Relaxed crystal structures

CdZnSeS (I212121), relaxed in r2SCAN+rVV10:
{"group": "I2_12_12_1", "cell": {"a": 5.774, "b": 5.762, "c": 11.323}, "sites": [["Zn", "4c", 0, 0.25, 0.3674], ["Cd", "4c", 0, 0.25, 0.8698], ["S", "4a", 0.2206, 0, 0.25], ["Se", "4b", 0.25, 0.5295, 0]]}

CdZnSeS (Pna21), relaxed in r2SCAN+rVV10:
{"group": "Pna2_1", "cell": {"a": 6.933, "b": 8.149, "c": 6.666}, "sites": [["Zn", "4a", 0.0869, 0.134, 0.993], ["Cd", "4a", 0.0801, 0.6184, 0.0099], ["Se", "4a", 0.0694, 0.1115, 0.3588], ["S", "4a", 0.0917, 0.6389, 0.39]]}

CdZnSeS (Pca21), relaxed in r2SCAN+rVV10:
{"group": "Pca2_1", "cell": {"a": 7.025, "b": 8.105, "c": 6.639}, "sites": [["Zn", "4a", 0.079, 0.1245, 0], ["Cd", "4a", 0.0875, 0.6307, 0.0179], ["Se", "4a", 0.0956, 0.1134, 0.3688], ["S", "4a", 0.0699, 0.6342, 0.3993]]}

CdZnSeS (Pmc21), relaxed in r2SCAN+rVV10:
{"group": "Pmc2_1", "cell": {"a": 4.05, "b": 14.113, "c": 6.628}, "sites": [["Zn", "2b", 0.5, 0.077, 0.5], ["Zn", "2a", 0, 0.1634, 0.0005], ["Cd", "2a", 0, 0.3282, 0.5178], ["Cd", "2b", 0.5, 0.4103, 0.021], ["Se", "2b", 0.5, 0.0853, 0.8712], ["Se", "2a", 0, 0.1549, 0.371], ["S", "2a", 0, 0.3204, 0.8992], ["S", "2b", 0.5, 0.4197, 0.4013]]}

ZnP2 (Pna21), relaxed in r2SCAN+rVV10:
{"group": "Pna2_1", "cell": {"a": 9.201, "b": 5.089, "c": 4.986}, "sites": [["Zn", "4a", 0.1485, 0.0973, 0.255], ["P", "4a", 0.1322, 0.4305, 0.59], ["P", "4a", 0.9965, 0.2576, 0.9108]]}
